Relaxed structures from a DFT study of the bcc Mo(110) / 7.5 Cl atoms per nm² / CsCl-type NiAl(110) junction

They can include metastable forms and reference structures, such as a clean host or a free molecule. Learned potentials proposed many of the starting structures, and made any amorphous part.

The stack (Al31Cl5Mo45Ni31), relaxed in r2SCAN under constraints:
112
Lattice="8.3886 0 0 -2.7962 7.9089 0 0 0 37" pbc="T T F"
Mo 0.932 1.318 6.5
Mo 3.728 1.318 6.5
Mo 6.524 1.318 6.5
Mo 0 3.954 6.5
Mo 2.796 3.954 6.5
Mo 5.592 3.954 6.5
Mo -0.932 6.591 6.5
Mo 1.864 6.591 6.5
Mo 4.66 6.591 6.5
Mo 0 0 8.679
Mo 2.796 0 8.679
Mo 5.592 0 8.679
Mo -0.932 2.636 8.679
Mo 1.864 2.636 8.679
Mo 4.66 2.636 8.679
Mo -1.864 5.273 8.679
Mo 0.932 5.273 8.679
Mo 3.728 5.273 8.679
Mo 0.927 1.32 10.865
Mo 3.737 1.313 10.881
Mo 6.518 1.318 10.866
Mo 5.601 3.948 10.86
Mo -0.004 3.967 10.852
Mo 2.79 3.962 10.866
Mo -0.923 6.586 10.86
Mo 1.861 6.589 10.859
Mo 4.658 6.589 10.868
Mo 1.867 2.646 13.019
Mo 3.75 5.272 13.023
Mo -2.792 7.897 13.023
Mo 4.623 2.636 13.064
Mo 7.436 2.653 13.059
Mo 0.935 5.289 13.066
Mo 6.492 5.276 13.058
Mo -0.007 7.903 13.057
Mo 2.804 7.904 13.095
Mo 6.561 1.334 15.082
Mo 0.935 1.377 15.107
Mo -0.08 4.018 15.133
Mo 2.732 4.013 15.201
Mo 5.484 3.985 15.243
Mo 1.96 6.478 15.179
Mo -0.927 6.588 15.157
Mo 3.689 1.304 15.255
Mo 4.719 6.558 15.299
Cl 7.92 0.509 16.949
Cl 5.317 2.165 16.986
Cl 2.274 2.341 16.987
Cl 0.606 7.295 17.036
Ni 6.266 5.294 17.31
Cl -0.265 4.022 17.602
Al 3.788 5.352 17.571
Al 5.442 6.334 19.654
Al 7.267 1.013 19.842
Al 2.612 2.356 19.828
Al 6.291 3.712 19.83
Ni 3.967 4.376 19.846
Al 1.661 4.998 19.845
Al 0.758 7.652 19.807
Ni 3.09 6.924 19.89
Ni 1.22 0.387 20.039
Ni 4.952 1.708 19.962
Ni 0.263 3.002 19.997
Ni -0.673 5.71 20
Al 5.41 0.377 21.897
Ni 6.79 2.367 21.913
Al 4.46 3.038 21.9
Ni 2.131 3.685 21.937
Al -0.208 4.35 21.93
Ni 5.84 5.025 21.891
Al 3.534 5.656 21.901
Ni 1.211 6.324 21.923
Ni 4.939 7.612 21.924
Ni 3.08 1.051 21.956
Al 0.737 1.705 21.952
Al -1.119 6.981 21.962
Ni 1.211 0.391 23.998
Al 7.266 1.05 23.967
Ni 4.935 1.709 23.957
Al 2.609 2.373 23.982
Ni 0.272 3.032 23.977
Al 6.331 3.691 23.961
Ni 4.01 4.35 23.972
Al 1.681 5.007 23.974
Ni -0.645 5.662 23.99
Al 5.408 6.319 23.976
Ni 3.087 6.982 23.962
Al 0.752 7.64 23.981
Al 5.406 0.392 26.026
Ni 3.076 1.051 26.026
Al 0.746 1.71 26.026
Ni 6.805 2.369 26.026
Al 4.474 3.029 26.026
Ni 2.144 3.688 26.026
Al -0.186 4.347 26.026
Ni 5.873 5.006 26.026
Al 3.542 5.665 26.026
Ni 1.212 6.324 26.026
Al -1.118 6.983 26.026
Ni 4.94 7.642 26.026
Ni 1.212 0.392 28.08
Al 7.271 1.051 28.08
Ni 4.94 1.71 28.08
Al 2.61 2.369 28.08
Ni 0.28 3.029 28.08
Al 6.339 3.688 28.08
Ni 4.008 4.347 28.08
Al 1.678 5.006 28.08
Ni -0.652 5.665 28.08
Al 5.406 6.324 28.08
Ni 3.076 6.983 28.08
Al 0.746 7.642 28.08

The stack (Al31Cl5Mo45Ni31), relaxed in r2SCAN under constraints:
112
Lattice="8.3886 0 0 -2.7962 7.9089 0 0 0 37" pbc="T T F"
Mo 0.932 1.318 6.5
Mo 3.728 1.318 6.5
Mo 6.524 1.318 6.5
Mo 0 3.954 6.5
Mo 2.796 3.954 6.5
Mo 5.592 3.954 6.5
Mo -0.932 6.591 6.5
Mo 1.864 6.591 6.5
Mo 4.66 6.591 6.5
Mo 0 0 8.679
Mo 2.796 0 8.679
Mo 5.592 0 8.679
Mo -0.932 2.636 8.679
Mo 1.864 2.636 8.679
Mo 4.66 2.636 8.679
Mo -1.864 5.273 8.679
Mo 0.932 5.273 8.679
Mo 3.728 5.273 8.679
Mo 0.938 1.312 10.865
Mo 3.741 1.315 10.857
Mo 6.518 1.327 10.86
Mo 5.593 3.948 10.857
Mo -0.004 3.961 10.882
Mo 2.807 3.951 10.864
Mo -0.93 6.585 10.866
Mo 1.856 6.595 10.859
Mo 4.662 6.587 10.87
Mo 8.376 0.002 13.025
Mo 1.875 2.644 13.027
Mo 3.719 5.291 13.017
Mo 4.675 2.643 13.068
Mo 7.457 2.629 13.056
Mo 0.939 5.242 13.06
Mo 6.516 5.279 13.097
Mo 0.024 7.895 13.065
Mo 2.813 7.88 13.065
Mo 1.003 1.336 15.119
Mo 3.833 1.265 15.142
Mo -0.939 6.638 15.095
Mo 6.539 1.339 15.151
Mo 2.861 3.913 15.203
Mo 5.453 4.016 15.179
Mo 1.914 6.472 15.234
Mo -0.014 3.917 15.275
Mo 4.612 6.617 15.297
Cl 1.437 2.927 16.989
Cl 6.674 3.036 17.041
Cl 0.258 5.747 17.003
Cl -2.196 7.637 16.969
Ni 2.862 7.688 17.192
Cl 3.908 1.15 17.602
Al 3.758 5.394 17.611
Ni 3.282 6.707 19.698
Al 7.497 0.778 19.849
Ni 4.196 4.161 19.843
Ni 5.158 1.411 19.926
Al 2.796 2.133 19.931
Al 6.547 3.43 19.862
Al 1.856 4.722 19.897
Al 5.66 6.073 19.88
Al 0.935 7.325 19.917
Ni 1.426 0.139 20.119
Ni 0.478 2.752 20.107
Ni -0.443 5.381 20.107
Al 5.629 0.108 21.896
Al 4.687 2.775 21.888
Al 3.755 5.421 21.89
Ni 3.316 0.789 21.97
Al 0.964 1.45 22.046
Ni 7.009 2.091 21.998
Ni 2.365 3.448 22.022
Al 0.017 4.074 22.04
Ni 6.067 4.741 22
Ni 1.435 6.045 22.018
Al -0.904 6.717 22.039
Ni 5.149 7.381 21.998
Al 7.481 0.784 24.04
Ni 5.159 1.446 23.975
Al 2.84 2.106 24.034
Al 6.545 3.418 24.035
Ni 4.224 4.086 23.986
Al 5.614 6.06 24.039
Ni 3.294 6.718 23.985
Al 0.971 7.383 24.035
Ni 1.435 0.129 24.078
Ni 0.5 2.765 24.079
Al 1.901 4.746 24.051
Ni -0.441 5.399 24.075
Al 5.624 0.129 26.086
Ni 3.294 0.788 26.086
Al 0.964 1.447 26.086
Ni 7.022 2.106 26.086
Al 4.692 2.765 26.086
Ni 2.362 3.424 26.086
Al 0.032 4.083 26.086
Ni 6.09 4.742 26.086
Al 3.76 5.401 26.086
Ni 1.43 6.06 26.086
Al -0.901 6.719 26.086
Ni 5.158 7.378 26.086
Ni 1.43 0.129 28.141
Al 7.488 0.788 28.141
Ni 5.158 1.447 28.141
Al 2.828 2.106 28.141
Ni 0.498 2.765 28.141
Al 6.556 3.424 28.141
Ni 4.226 4.083 28.141
Al 1.896 4.742 28.141
Ni -0.435 5.401 28.141
Al 5.624 6.06 28.141
Ni 3.294 6.719 28.141
Al 0.964 7.378 28.141

The stack (Al31Cl5Mo45Ni31), relaxed in r2SCAN under constraints:
112
Lattice="8.3886 0 0 -2.7962 7.9089 0 0 0 37" pbc="T T F"
Mo 0.932 1.318 6.5
Mo 3.728 1.318 6.5
Mo 6.524 1.318 6.5
Mo 0 3.954 6.5
Mo 2.796 3.954 6.5
Mo 5.592 3.954 6.5
Mo -0.932 6.591 6.5
Mo 1.864 6.591 6.5
Mo 4.66 6.591 6.5
Mo 0 0 8.679
Mo 2.796 0 8.679
Mo 5.592 0 8.679
Mo -0.932 2.636 8.679
Mo 1.864 2.636 8.679
Mo 4.66 2.636 8.679
Mo -1.864 5.273 8.679
Mo 0.932 5.273 8.679
Mo 3.728 5.273 8.679
Mo 0.928 1.32 10.86
Mo 3.727 1.315 10.873
Mo 6.528 1.308 10.856
Mo 0.018 3.948 10.855
Mo 5.593 3.949 10.869
Mo 2.798 3.953 10.865
Mo -0.932 6.595 10.858
Mo 1.879 6.583 10.857
Mo 4.65 6.595 10.872
Mo 2.796 0.006 13.016
Mo -0.901 2.605 13.043
Mo 4.657 2.641 13.037
Mo 0.955 5.248 13.035
Mo -1.853 5.292 12.993
Mo 1.911 2.608 13.107
Mo 3.756 5.256 13.105
Mo -2.781 7.891 13.093
Mo 2.796 7.893 13.086
Mo -0.035 3.965 15.033
Mo 6.493 1.369 15.055
Mo 5.731 3.942 15.126
Mo 2.823 3.841 15.198
Mo -0.848 6.544 15.178
Mo 1.776 6.634 15.157
Mo 4.769 6.604 15.224
Mo 3.69 1.109 15.356
Mo 1.07 1.239 15.356
Cl 4.41 2.865 16.947
Cl 7.577 0.576 17.041
Cl 1.054 3.247 17.038
Cl 6.226 5.551 17.047
Cl 3.036 5.774 17.036
Al 2.393 0.304 17.808
Ni 1.718 7.321 17.92
Al 4.231 0.819 19.877
Ni -0.004 6.746 19.929
Ni 1.844 1.392 20.027
Al -0.49 2.088 19.99
Al 3.253 3.395 19.984
Al -1.396 4.727 19.98
Al 2.325 6.03 19.954
Al -2.363 7.343 19.986
Ni 6.509 0.105 20.117
Ni 0.921 4.047 20.104
Ni 5.594 2.781 20.188
Ni 4.662 5.358 20.195
Al 2.327 0.099 22.025
Al 0.457 5.401 22.024
Ni 0.003 0.767 22.087
Al 6.058 1.425 22.093
Ni 3.719 2.063 22.067
Al 1.395 2.739 22.055
Ni -0.93 3.417 22.119
Al 5.117 4.061 22.13
Ni 2.778 4.729 22.091
Ni -1.864 6.043 22.097
Al 4.18 6.708 22.095
Ni 1.846 7.369 22.067
Ni 6.523 0.112 24.142
Al 4.188 0.767 24.128
Ni 1.867 1.422 24.115
Al -0.463 2.087 24.137
Al 3.252 3.399 24.128
Ni 0.926 4.07 24.105
Al -1.403 4.729 24.142
Al 2.316 6.047 24.128
Ni -0.009 6.705 24.105
Al -2.334 7.361 24.133
Ni 5.59 2.742 24.153
Ni 4.641 5.384 24.155
Al 2.322 0.11 26.184
Ni -0.008 0.769 26.184
Al 6.051 1.428 26.184
Ni 3.72 2.087 26.184
Al 1.39 2.747 26.184
Ni -0.94 3.406 26.184
Al 5.119 4.065 26.184
Ni 2.788 4.724 26.184
Al 0.458 5.383 26.184
Ni -1.872 6.042 26.184
Al 4.187 6.701 26.184
Ni 1.856 7.36 26.184
Ni 6.517 0.11 28.238
Al 4.187 0.769 28.238
Ni 1.856 1.428 28.238
Al -0.474 2.087 28.238
Ni 5.585 2.747 28.238
Al 3.254 3.406 28.238
Ni 0.924 4.065 28.238
Al -1.406 4.724 28.238
Ni 4.653 5.383 28.238
Al 2.322 6.042 28.238
Ni -0.008 6.701 28.238
Al -2.338 7.36 28.238

The stack (Al31Cl5Mo45Ni31), relaxed in r2SCAN under constraints:
112
Lattice="8.3886 0 0 -2.7962 7.9089 0 0 0 37" pbc="T T F"
Mo 0.932 1.318 6.5
Mo 3.728 1.318 6.5
Mo 6.524 1.318 6.5
Mo 0 3.954 6.5
Mo 2.796 3.954 6.5
Mo 5.592 3.954 6.5
Mo -0.932 6.591 6.5
Mo 1.864 6.591 6.5
Mo 4.66 6.591 6.5
Mo 0 0 8.679
Mo 2.796 0 8.679
Mo 5.592 0 8.679
Mo -0.932 2.636 8.679
Mo 1.864 2.636 8.679
Mo 4.66 2.636 8.679
Mo -1.864 5.273 8.679
Mo 0.932 5.273 8.679
Mo 3.728 5.273 8.679
Mo 0.933 1.317 10.866
Mo 3.733 1.323 10.867
Mo 6.521 1.324 10.86
Mo -0.006 3.958 10.858
Mo 2.806 3.953 10.865
Mo 5.593 3.955 10.852
Mo -0.936 6.586 10.866
Mo 1.855 6.599 10.858
Mo 4.665 6.581 10.869
Mo 1.858 2.64 13.046
Mo 7.447 2.643 13.014
Mo 0.959 5.27 13.028
Mo 3.743 5.263 13.032
Mo 2.809 7.881 13.035
Mo 2.779 0.014 13.097
Mo 8.383 0.006 13.058
Mo 4.641 2.635 13.092
Mo -1.869 5.288 13.098
Mo 3.731 1.318 15.139
Mo 6.513 1.302 15.052
Mo 0.031 3.99 15.082
Mo 1.945 6.508 15.133
Mo -0.94 6.598 15.133
Mo 0.895 1.392 15.164
Mo 5.551 3.99 15.25
Mo 2.891 4.004 15.314
Mo 4.619 6.438 15.324
Cl 5.103 0.406 17.033
Cl 2.365 2.254 17.028
Cl 7.088 2.898 16.961
Cl -2.3 7.597 16.99
Cl 0.322 5.607 17.057
Ni 2.566 6.01 17.685
Al 4.506 4.76 17.773
Al 2.54 4.393 19.777
Al 8.179 0.451 19.937
Al 3.509 1.772 19.915
Al 7.251 3.072 19.889
Al 6.346 5.722 19.927
Ni 3.993 6.344 19.868
Al 1.642 7.026 19.906
Ni 4.917 3.757 19.963
Ni 5.844 1.109 20.061
Ni 1.178 2.419 20.138
Ni 0.249 5.039 20.113
Ni -0.68 7.71 20.14
Ni 3.99 0.438 22.034
Al 5.368 2.422 21.998
Ni 3.046 3.103 22.003
Ni 6.75 4.385 22.033
Al 4.434 5.065 21.961
Ni 2.116 5.698 22.007
Ni 5.831 7.026 22.027
Al 3.513 7.667 21.971
Al 1.649 1.104 22.071
Ni 7.694 1.753 22.062
Al 0.704 3.736 22.057
Al -0.216 6.366 22.054
Ni 5.843 1.094 24.048
Ni 3.981 6.368 24.046
Al 8.172 0.434 24.081
Al 3.517 1.767 24.07
Ni 1.179 2.419 24.101
Al 7.23 3.077 24.084
Ni 4.902 3.744 24.054
Al 2.581 4.398 24.07
Ni 0.245 5.054 24.096
Al 6.305 5.714 24.074
Al 1.657 7.026 24.071
Ni -0.667 7.692 24.101
Ni 3.981 0.442 26.127
Al 1.651 1.101 26.127
Ni 7.71 1.76 26.127
Al 5.38 2.419 26.127
Ni 3.049 3.078 26.127
Al 0.719 3.737 26.127
Ni 6.778 4.396 26.127
Al 4.447 5.055 26.127
Ni 2.117 5.714 26.127
Al -0.213 6.373 26.127
Ni 5.846 7.033 26.127
Al 3.515 7.692 26.127
Al 8.176 0.442 28.182
Ni 5.846 1.101 28.182
Al 3.515 1.76 28.182
Ni 1.185 2.419 28.182
Al 7.244 3.078 28.182
Ni 4.914 3.737 28.182
Al 2.583 4.396 28.182
Ni 0.253 5.055 28.182
Al 6.312 5.714 28.182
Ni 3.981 6.373 28.182
Al 1.651 7.033 28.182
Ni -0.679 7.692 28.182

The stack (Al31Cl5Mo44Ni31), relaxed in r2SCAN under constraints:
111
Lattice="8.3886 0 0 -2.7962 7.9089 0 0 0 37" pbc="T T F"
Mo 0.932 1.318 6.5
Mo 3.728 1.318 6.5
Mo 6.524 1.318 6.5
Mo 0 3.954 6.5
Mo 2.796 3.954 6.5
Mo 5.592 3.954 6.5
Mo -0.932 6.591 6.5
Mo 1.864 6.591 6.5
Mo 4.66 6.591 6.5
Mo 0 0 8.679
Mo 2.796 0 8.679
Mo 5.592 0 8.679
Mo -0.932 2.636 8.679
Mo 1.864 2.636 8.679
Mo 4.66 2.636 8.679
Mo -1.864 5.273 8.679
Mo 0.932 5.273 8.679
Mo 3.728 5.273 8.679
Mo 4.656 6.597 10.849
Mo 0.93 1.327 10.879
Mo 3.735 1.319 10.859
Mo 6.511 1.299 10.86
Mo 0.012 3.957 10.871
Mo 2.793 3.963 10.851
Mo 5.594 3.953 10.866
Mo -0.925 6.596 10.859
Mo 1.874 6.589 10.872
Mo 4.653 2.659 13.002
Mo 6.511 5.271 13.001
Mo 0.024 7.897 13.02
Mo 5.58 7.904 13.046
Mo 5.609 0.013 13.087
Mo -0.919 2.636 13.084
Mo 1.888 2.608 13.054
Mo 0.949 5.242 13.091
Mo 3.723 5.277 13.054
Mo 0.004 3.921 15.044
Mo -1.024 6.553 15.064
Mo 1.024 1.242 15.173
Mo 3.862 1.397 15.201
Mo 6.412 1.426 15.165
Mo 4.647 6.515 15.158
Mo 3.007 3.889 15.284
Mo 5.589 3.973 15.276
Cl 2.629 6.085 16.574
Cl 2.566 0.16 16.877
Cl 1.268 3.05 16.947
Cl 7.714 0.432 16.978
Cl -1.157 4.987 16.95
Al 4.908 2.518 17.577
Ni 4.089 4.831 17.678
Al 7.799 0.345 19.743
Ni 4.564 3.612 19.739
Al 2.216 4.301 19.705
Al 5.931 5.621 19.688
Ni 5.443 1.074 19.773
Al 3.113 1.641 19.802
Al 6.918 2.983 19.792
Ni 3.622 6.239 19.843
Al 1.293 6.941 19.78
Ni 0.823 2.322 19.974
Ni -0.115 4.976 19.961
Ni -1.054 7.579 19.971
Al 5.011 2.33 21.825
Ni 6.398 4.31 21.85
Al 4.083 4.952 21.827
Al 3.145 7.602 21.8
Ni 3.618 0.351 21.895
Al 1.278 1.002 21.906
Ni 7.332 1.657 21.887
Ni 2.687 2.993 21.869
Al 0.351 3.646 21.901
Ni 1.768 5.615 21.882
Al -0.577 6.277 21.905
Ni 5.469 6.925 21.876
Al 7.801 0.342 23.921
Ni 5.478 1.005 23.888
Al 3.15 1.67 23.923
Ni 0.811 2.324 23.946
Al 6.868 2.986 23.916
Ni 4.545 3.642 23.899
Al 2.221 4.301 23.923
Ni -0.109 4.96 23.942
Al 5.941 5.615 23.919
Ni 3.614 6.279 23.897
Al 1.29 6.938 23.923
Ni -1.048 7.596 23.941
Ni 3.612 0.346 25.972
Al 1.282 1.006 25.972
Ni 7.34 1.665 25.972
Al 5.01 2.324 25.972
Ni 2.68 2.983 25.972
Al 0.35 3.642 25.972
Ni 6.408 4.301 25.972
Al 4.078 4.96 25.972
Ni 1.748 5.619 25.972
Al -0.582 6.278 25.972
Ni 5.476 6.937 25.972
Al 3.146 7.596 25.972
Al 7.806 0.346 28.027
Ni 5.476 1.006 28.027
Al 3.146 1.665 28.027
Ni 0.816 2.324 28.027
Al 6.874 2.983 28.027
Ni 4.544 3.642 28.027
Al 2.214 4.301 28.027
Ni -0.116 4.96 28.027
Al 5.942 5.619 28.027
Ni 3.612 6.278 28.027
Al 1.282 6.937 28.027
Ni -1.048 7.596 28.027

The stack (Al31Cl5Mo45Ni31), relaxed in r2SCAN under constraints:
112
Lattice="8.3886 0 0 -2.7962 7.9089 0 0 0 37" pbc="T T F"
Mo 0.932 1.318 6.5
Mo 3.728 1.318 6.5
Mo 6.524 1.318 6.5
Mo 0 3.954 6.5
Mo 2.796 3.954 6.5
Mo 5.592 3.954 6.5
Mo -0.932 6.591 6.5
Mo 1.864 6.591 6.5
Mo 4.66 6.591 6.5
Mo 0 0 8.679
Mo 2.796 0 8.679
Mo 5.592 0 8.679
Mo -0.932 2.636 8.679
Mo 1.864 2.636 8.679
Mo 4.66 2.636 8.679
Mo -1.864 5.273 8.679
Mo 0.932 5.273 8.679
Mo 3.728 5.273 8.679
Mo -0.931 6.583 10.848
Mo 0.936 1.325 10.868
Mo 3.737 1.319 10.87
Mo 6.516 1.326 10.878
Mo -0.004 3.959 10.863
Mo 2.798 3.958 10.87
Mo 5.594 3.953 10.86
Mo 1.859 6.594 10.862
Mo 4.666 6.589 10.868
Mo 2.815 0.006 13.04
Mo 1.863 2.646 13.043
Mo 0.96 5.27 13.042
Mo 3.713 5.261 13.036
Mo 6.521 5.254 13.041
Mo 5.588 7.905 13.018
Mo -0.929 2.631 13.072
Mo 4.648 2.644 13.109
Mo 2.831 7.893 13.076
Mo 0.96 1.266 15.132
Mo 3.713 1.288 15.094
Mo -0.893 6.555 15.077
Mo -0.01 3.98 15.161
Mo 5.508 4.069 15.187
Mo 4.757 6.541 15.195
Mo 1.943 6.553 15.165
Mo 6.578 1.324 15.253
Mo 2.717 4.024 15.399
Cl 4.938 0.331 17.011
Cl 7.991 0.294 17.015
Cl 2.399 2.042 17.003
Cl 6.871 3.244 17.027
Cl -0.55 6.436 17.512
Al 4.089 5.108 17.688
Al 1.322 4.748 17.828
Ni 2.737 5.051 19.717
Al -0.066 1.08 19.92
Al 3.627 2.523 19.875
Al -1.067 3.652 19.887
Ni 5.061 4.447 19.942
Al -1.867 6.358 19.874
Al 1.852 7.518 19.909
Ni 1.263 3.117 20.007
Ni 4.207 6.95 19.994
Ni 2.311 0.465 20.075
Ni 5.935 1.681 20.055
Ni 0.416 5.566 20.086
Al 6.461 0.383 21.975
Ni 4.128 1.069 21.963
Al 1.793 1.75 21.988
Ni -0.546 2.384 22.022
Al 5.506 3.055 21.963
Ni 3.179 3.745 21.978
Al 0.865 4.346 22.034
Ni -1.467 5.017 21.964
Al 4.589 5.677 21.973
Ni 2.276 6.294 22.019
Al -0.055 6.992 21.987
Ni -2.39 7.654 21.998
Ni 2.264 0.407 24.024
Al -0.068 1.06 24.042
Ni 5.995 1.727 24.02
Al 3.663 2.386 24.019
Al -1.003 3.706 24.042
Ni 5.059 4.361 24.024
Al -1.931 6.334 24.033
Ni 4.125 6.991 24.041
Al 1.8 7.659 24.025
Ni 1.333 3.038 24.061
Al 2.732 5.015 24.058
Ni 0.402 5.684 24.051
Al 6.457 0.405 26.088
Ni 4.127 1.064 26.088
Al 1.796 1.723 26.088
Ni -0.534 2.382 26.088
Al 5.525 3.042 26.088
Ni 3.195 3.701 26.088
Al 0.864 4.36 26.088
Ni -1.466 5.019 26.088
Al 4.593 5.678 26.088
Ni 2.263 6.337 26.088
Al -0.068 6.996 26.088
Ni -2.398 7.655 26.088
Ni 2.263 0.405 28.143
Al -0.068 1.064 28.143
Ni 5.991 1.723 28.143
Al 3.661 2.382 28.143
Ni 1.33 3.042 28.143
Al -1 3.701 28.143
Ni 5.059 4.36 28.143
Al 2.729 5.019 28.143
Ni 0.398 5.678 28.143
Al -1.932 6.337 28.143
Ni 4.127 6.996 28.143
Al 1.796 7.655 28.143

The stack (Al31Cl5Mo44Ni31), relaxed in r2SCAN under constraints:
111
Lattice="8.3886 0 0 -2.7962 7.9089 0 0 0 37" pbc="T T F"
Mo 0.932 1.318 6.5
Mo 3.728 1.318 6.5
Mo 6.524 1.318 6.5
Mo 0 3.954 6.5
Mo 2.796 3.954 6.5
Mo 5.592 3.954 6.5
Mo -0.932 6.591 6.5
Mo 1.864 6.591 6.5
Mo 4.66 6.591 6.5
Mo 0 0 8.679
Mo 2.796 0 8.679
Mo 5.592 0 8.679
Mo -0.932 2.636 8.679
Mo 1.864 2.636 8.679
Mo 4.66 2.636 8.679
Mo -1.864 5.273 8.679
Mo 0.932 5.273 8.679
Mo 3.728 5.273 8.679
Mo 3.718 1.314 10.845
Mo 0.955 1.31 10.855
Mo 6.51 1.316 10.861
Mo 2.808 3.948 10.871
Mo 0.005 3.976 10.87
Mo 5.571 3.956 10.87
Mo -0.926 6.6 10.864
Mo 1.862 6.596 10.885
Mo 4.661 6.583 10.865
Mo 5.582 0.005 13.019
Mo 8.381 0.018 13.013
Mo -0.896 2.632 12.966
Mo 1.874 2.641 13.022
Mo 4.663 2.643 13.073
Mo 0.948 5.245 13.068
Mo 3.69 5.313 13.082
Mo 6.509 5.272 13.08
Mo -0.003 7.875 13.093
Mo 6.637 1.471 15.065
Mo 5.56 3.965 15.095
Mo -1.004 6.544 15.105
Mo 4.711 6.791 15.14
Mo 3.667 1.379 15.204
Mo 0.022 3.797 15.153
Mo 1.038 1.294 15.332
Mo 2.731 3.684 15.322
Cl 5.408 0.023 16.583
Cl 0.571 5.59 16.772
Cl 4.137 5.004 16.857
Cl 6.781 2.996 17.084
Cl -2.24 7.484 17.107
Ni 0.778 3.266 17.663
Al 2.731 2.017 17.761
Al 5.497 0.356 19.811
Al 0.785 1.684 19.754
Ni 2.234 3.631 19.832
Al -0.109 4.326 19.845
Ni 3.171 1.031 19.92
Al 4.584 3.011 19.879
Al 3.627 5.64 19.875
Al -1.031 6.959 19.861
Ni 1.299 6.308 20.023
Ni 6.882 2.329 20.057
Ni 5.953 4.997 20.096
Ni 5.017 7.61 20.079
Ni 1.289 0.383 21.945
Al 2.678 2.348 21.915
Al 1.757 4.952 21.925
Al 7.336 1.02 21.998
Ni 4.995 1.667 21.975
Ni 0.358 2.987 21.958
Al 6.415 3.649 22.001
Ni 4.074 4.312 21.983
Ni -0.564 5.631 21.989
Al 5.483 6.299 22.018
Ni 3.141 6.946 22.007
Al 0.817 7.615 21.957
Al 5.473 0.361 24.031
Ni 3.144 1.028 24.007
Al 0.823 1.681 24.016
Ni 6.877 2.337 24.04
Al 4.548 2.996 24.021
Ni 2.225 3.653 23.998
Al -0.101 4.31 24.022
Ni 5.963 4.976 24.045
Al 3.618 5.629 24.029
Ni 1.287 6.287 24.002
Al -1.039 6.961 24.018
Ni 5.011 7.613 24.044
Ni 1.292 0.362 26.074
Al 7.35 1.022 26.074
Ni 5.02 1.681 26.074
Al 2.69 2.34 26.074
Ni 0.36 2.999 26.074
Al 6.418 3.658 26.074
Ni 4.088 4.317 26.074
Al 1.758 4.976 26.074
Ni -0.572 5.635 26.074
Al 5.486 6.294 26.074
Ni 3.156 6.953 26.074
Al 0.826 7.612 26.074
Al 5.486 0.362 28.129
Ni 3.156 1.022 28.129
Al 0.826 1.681 28.129
Ni 6.884 2.34 28.129
Al 4.554 2.999 28.129
Ni 2.224 3.658 28.129
Al -0.106 4.317 28.129
Ni 5.952 4.976 28.129
Al 3.622 5.635 28.129
Ni 1.292 6.294 28.129
Al -1.038 6.953 28.129
Ni 5.02 7.612 28.129

The stack (Al31Cl5Mo44Ni31), relaxed in r2SCAN under constraints:
111
Lattice="8.3886 0 0 -2.7962 7.9089 0 0 0 37" pbc="T T F"
Mo 0.932 1.318 6.5
Mo 3.728 1.318 6.5
Mo 6.524 1.318 6.5
Mo 0 3.954 6.5
Mo 2.796 3.954 6.5
Mo 5.592 3.954 6.5
Mo -0.932 6.591 6.5
Mo 1.864 6.591 6.5
Mo 4.66 6.591 6.5
Mo 0 0 8.679
Mo 2.796 0 8.679
Mo 5.592 0 8.679
Mo -0.932 2.636 8.679
Mo 1.864 2.636 8.679
Mo 4.66 2.636 8.679
Mo -1.864 5.273 8.679
Mo 0.932 5.273 8.679
Mo 3.728 5.273 8.679
Mo 1.856 6.588 10.85
Mo 0.923 1.319 10.861
Mo 3.727 1.302 10.879
Mo 6.517 1.31 10.873
Mo -0.004 3.967 10.854
Mo 2.79 3.958 10.86
Mo 5.605 3.962 10.873
Mo -0.925 6.586 10.875
Mo 4.66 6.587 10.863
Mo 1.896 2.649 12.982
Mo 3.739 5.267 12.992
Mo -2.767 7.891 13.018
Mo 2.799 0.02 13.075
Mo 5.584 0.015 13.06
Mo 4.633 2.647 13.07
Mo 7.416 2.645 13.054
Mo 0.915 5.284 13.061
Mo 6.492 5.268 13.102
Mo 6.577 1.25 15.075
Mo 0.926 1.53 15.104
Mo 0.004 3.855 15.074
Mo 3.762 1.454 15.217
Mo 2.708 4.029 15.242
Mo 2.015 6.485 15.192
Mo 4.524 6.475 15.211
Mo 5.424 4.012 15.303
Cl 0.33 7.37 16.678
Cl 8.116 0.227 16.854
Cl -1.205 4.667 16.947
Cl 2.23 2.388 17.044
Cl 5.381 1.993 17.061
Al 3.819 5.226 17.674
Ni 1.605 5.984 17.903
Al 2.05 4.645 19.813
Ni 3.477 6.635 19.818
Al 1.151 7.368 19.835
Al 7.686 0.736 19.863
Al 3.023 2.078 19.881
Al 6.776 3.403 19.877
Ni 4.436 4.086 19.913
Al 5.844 6.049 19.852
Ni 5.366 1.439 19.97
Ni -0.229 5.383 20.019
Ni 1.62 0.114 20.099
Ni 0.679 2.689 20.101
Al 5.823 0.078 21.901
Al 4.887 2.739 21.936
Al 3.952 5.378 21.912
Ni 3.501 0.748 21.985
Al 1.162 1.411 22.033
Ni 7.209 2.059 22.001
Ni 2.56 3.407 21.968
Al 0.221 4.055 21.995
Ni 6.278 4.717 21.968
Ni 1.638 6.024 21.966
Al -0.697 6.68 21.999
Ni 5.348 7.341 21.995
Al 7.681 0.75 24.032
Ni 5.354 1.407 23.984
Al 3.03 2.077 24.023
Ni 0.691 2.736 24.049
Al 6.742 3.39 24.025
Ni 4.414 4.055 23.999
Al 2.094 4.712 24.022
Ni -0.242 5.365 24.04
Al 5.817 6.024 24.025
Ni 3.492 6.683 23.99
Al 1.168 7.34 24.023
Ni 1.636 0.092 24.058
Al 5.82 0.094 26.075
Ni 3.489 0.753 26.075
Al 1.159 1.412 26.075
Ni 7.218 2.071 26.075
Al 4.888 2.731 26.075
Ni 2.557 3.39 26.075
Al 0.227 4.049 26.075
Ni 6.286 4.708 26.075
Al 3.956 5.367 26.075
Ni 1.625 6.026 26.075
Al -0.705 6.685 26.075
Ni 5.354 7.344 26.075
Ni 1.625 0.094 28.13
Al 7.684 0.753 28.13
Ni 5.354 1.412 28.13
Al 3.023 2.071 28.13
Ni 0.693 2.731 28.13
Al 6.752 3.39 28.13
Ni 4.422 4.049 28.13
Al 2.091 4.708 28.13
Ni -0.239 5.367 28.13
Al 5.82 6.026 28.13
Ni 3.489 6.685 28.13
Al 1.159 7.344 28.13
